Relaxed surfaces of LaErCl6 (P-3)

Miller indices refer to the conventional cell with roughly a = 7.4 Å, c = 8.3 Å. A slab's termination, or an adsorbate's site, needn't be the most stable one. Unless it was free, the lattice is the bulk crystal's, which may come from another functional.

A (10-10) slab (24 Cl, 4 Er and 4 La atoms), relaxed in r2SCAN+rVV10:
32
Lattice="7.3872 0 0 0 8.3028 0 0 0 27.3489" pbc="T T F"
Cl 2.911 3.31 7.792
Cl 2.812 7.082 7.878
Cl 5.721 3.228 9.188
Cl 5.698 7.145 9.152
La 3.72 1.063 9.393
Er 3.699 5.166 9.55
Cl 0.825 1.152 9.727
Cl 0.906 5.094 9.781
Cl 2.929 3.158 11.254
Cl 3.004 7.216 11.278
Er 0.052 3.149 11.522
La 0.057 7.247 11.531
Cl 5.532 1.153 11.737
Cl 5.493 5.093 11.723
Cl 1.166 1.144 13.099
Cl 1.142 5.096 13.138
Cl 6.245 3.207 14.211
Cl 6.221 7.159 14.25
Cl 1.894 3.209 15.626
Cl 1.855 7.15 15.612
La 7.33 1.056 15.818
Er 7.335 5.154 15.827
Cl 4.383 1.087 16.071
Cl 4.459 5.145 16.095
Cl 6.481 3.209 17.568
Cl 6.562 7.151 17.622
Er 3.688 3.137 17.799
La 3.668 7.24 17.956
Cl 1.689 1.158 18.197
Cl 1.667 5.075 18.161
Cl 4.575 1.221 19.471
Cl 4.476 4.993 19.557

A (10-10) slab with CO added as an adsorbate (1 C, 24 Cl, 4 Er, 4 La and 1 O atoms), relaxed in r2SCAN+rVV10 with the first 22 atoms held:
34
Lattice="7.3872 0 0 0 8.3028 0 0 0 27.3489" pbc="T T F"
Cl 2.911 3.31 6.542
Cl 2.812 7.082 6.628
Cl 5.721 3.228 7.938
Cl 5.698 7.145 7.902
La 3.72 1.063 8.143
Er 3.699 5.166 8.3
Cl 0.825 1.152 8.477
Cl 0.906 5.094 8.531
Cl 2.929 3.158 10.004
Cl 3.004 7.216 10.028
Er 0.052 3.149 10.272
La 0.057 7.247 10.281
Cl 5.532 1.153 10.487
Cl 5.493 5.093 10.473
Cl 1.166 1.144 11.849
Cl 1.142 5.096 11.888
Cl 6.245 3.207 12.961
Cl 6.221 7.159 13
Cl 1.894 3.209 14.376
Cl 1.855 7.15 14.362
La 7.33 1.056 14.568
Er 7.335 5.154 14.577
Cl 4.388 1.087 14.831
Cl 4.465 5.147 14.854
Cl 6.488 3.21 16.317
Cl 6.572 7.151 16.389
Er 3.7 3.139 16.542
La 3.658 7.244 16.736
Cl 1.689 1.19 16.945
Cl 1.672 5.051 16.916
Cl 4.586 1.248 18.241
Cl 4.497 4.964 18.323
C 2.309 7.271 19.228
O 1.752 7.262 20.203

A (10-10) slab with CO added as an adsorbate (1 C, 24 Cl, 4 Er, 4 La and 1 O atoms), relaxed in r2SCAN+rVV10 with the first 22 atoms held:
34
Lattice="7.3872 0 0 0 8.3028 0 0 0 27.3489" pbc="T T F"
Cl 2.911 3.31 6.542
Cl 2.812 7.082 6.628
Cl 5.721 3.228 7.938
Cl 5.698 7.145 7.902
La 3.72 1.063 8.143
Er 3.699 5.166 8.3
Cl 0.825 1.152 8.477
Cl 0.906 5.094 8.531
Cl 2.929 3.158 10.004
Cl 3.004 7.216 10.028
Er 0.052 3.149 10.272
La 0.057 7.247 10.281
Cl 5.532 1.153 10.487
Cl 5.493 5.093 10.473
Cl 1.166 1.144 11.849
Cl 1.142 5.096 11.888
Cl 6.245 3.207 12.961
Cl 6.221 7.159 13
Cl 1.894 3.209 14.376
Cl 1.855 7.15 14.362
La 7.33 1.056 14.568
Er 7.335 5.154 14.577
Cl 4.391 1.13 14.853
Cl 4.468 5.108 14.873
Cl 6.515 3.21 16.353
Cl 6.582 7.15 16.351
Er 3.678 3.14 16.672
La 3.705 7.245 16.658
Cl 1.694 1.074 16.94
Cl 1.684 5.138 16.918
Cl 4.667 1.143 18.24
Cl 4.592 5.101 18.322
C 2.512 3.1 18.94
O 2.031 3.089 19.956

A (10-10) slab with CO added as an adsorbate (1 C, 24 Cl, 4 Er, 4 La and 1 O atoms), relaxed in r2SCAN+rVV10 with the first 22 atoms held:
34
Lattice="7.3872 0 0 0 8.3028 0 0 0 27.3489" pbc="T T F"
Cl 2.911 3.31 6.542
Cl 2.812 7.082 6.628
Cl 5.721 3.228 7.938
Cl 5.698 7.145 7.902
La 3.72 1.063 8.143
Er 3.699 5.166 8.3
Cl 0.825 1.152 8.477
Cl 0.906 5.094 8.531
Cl 2.929 3.158 10.004
Cl 3.004 7.216 10.028
Er 0.052 3.149 10.272
La 0.057 7.247 10.281
Cl 5.532 1.153 10.487
Cl 5.493 5.093 10.473
Cl 1.166 1.144 11.849
Cl 1.142 5.096 11.888
Cl 6.245 3.207 12.961
Cl 6.221 7.159 13
Cl 1.894 3.209 14.376
Cl 1.855 7.15 14.362
La 7.33 1.056 14.568
Er 7.335 5.154 14.577
Cl 4.386 1.075 14.832
Cl 4.461 5.158 14.858
Cl 6.485 3.211 16.312
Cl 6.564 7.151 16.389
Er 3.697 3.137 16.536
La 3.651 7.244 16.748
Cl 1.689 1.187 16.94
Cl 1.672 5.054 16.908
Cl 4.586 1.242 18.231
Cl 4.494 4.968 18.311
O 2.257 7.282 19.252
C 1.579 7.268 20.156
